Relaxed structures: Fm-3m Ca(111) on P63/mmc Ti3Al(0001)

9 cells of Ca(111) on 4 of Ti3Al(0001), with [1-10] along [11-20]; the film is strained by −2.6% and −2.6% in the plane and +0.5% along its normal. The learned potential PET-MAD placed the film on the substrate, for up to three pairs of terminations. DFT then relaxed up to 6 Å on each side of the interface, with the rest of the substrate held and the rest of the film rigid, and the same atoms of each slab alone.

The strained slab of Fm-3m Ca(111) alone (Ca36), relaxed in r2SCAN+rVV10:
36
Lattice="11.4809 0 0 -5.7405 9.9428 0 0 0 23.04" pbc="T T F"
Ca -0.359 1.199 6.761
Ca 3.469 1.2 6.762
Ca 7.295 1.201 6.751
Ca -2.272 4.514 6.765
Ca 1.553 4.514 6.77
Ca 5.381 4.514 6.762
Ca -4.185 7.828 6.767
Ca -0.357 7.829 6.752
Ca 3.467 7.829 6.764
Ca 1.556 0.103 9.911
Ca 5.384 0.101 9.905
Ca 9.208 0.104 9.907
Ca -0.358 3.414 9.918
Ca 3.469 3.416 9.913
Ca 7.295 3.416 9.907
Ca -2.268 6.73 9.909
Ca 1.555 6.73 9.911
Ca 5.382 6.73 9.914
Ca 1.554 2.31 13.12
Ca 5.381 2.31 13.12
Ca 9.208 2.31 13.12
Ca -0.359 5.624 13.12
Ca 3.468 5.624 13.12
Ca 7.295 5.624 13.12
Ca -2.273 8.938 13.12
Ca 1.554 8.938 13.12
Ca 5.381 8.938 13.12
Ca -0.362 1.214 16.289
Ca 3.465 1.214 16.289
Ca 7.292 1.214 16.289
Ca -2.275 4.528 16.289
Ca 1.552 4.528 16.289
Ca 5.378 4.528 16.289
Ca -4.189 7.842 16.289
Ca -0.362 7.842 16.289
Ca 3.465 7.842 16.289
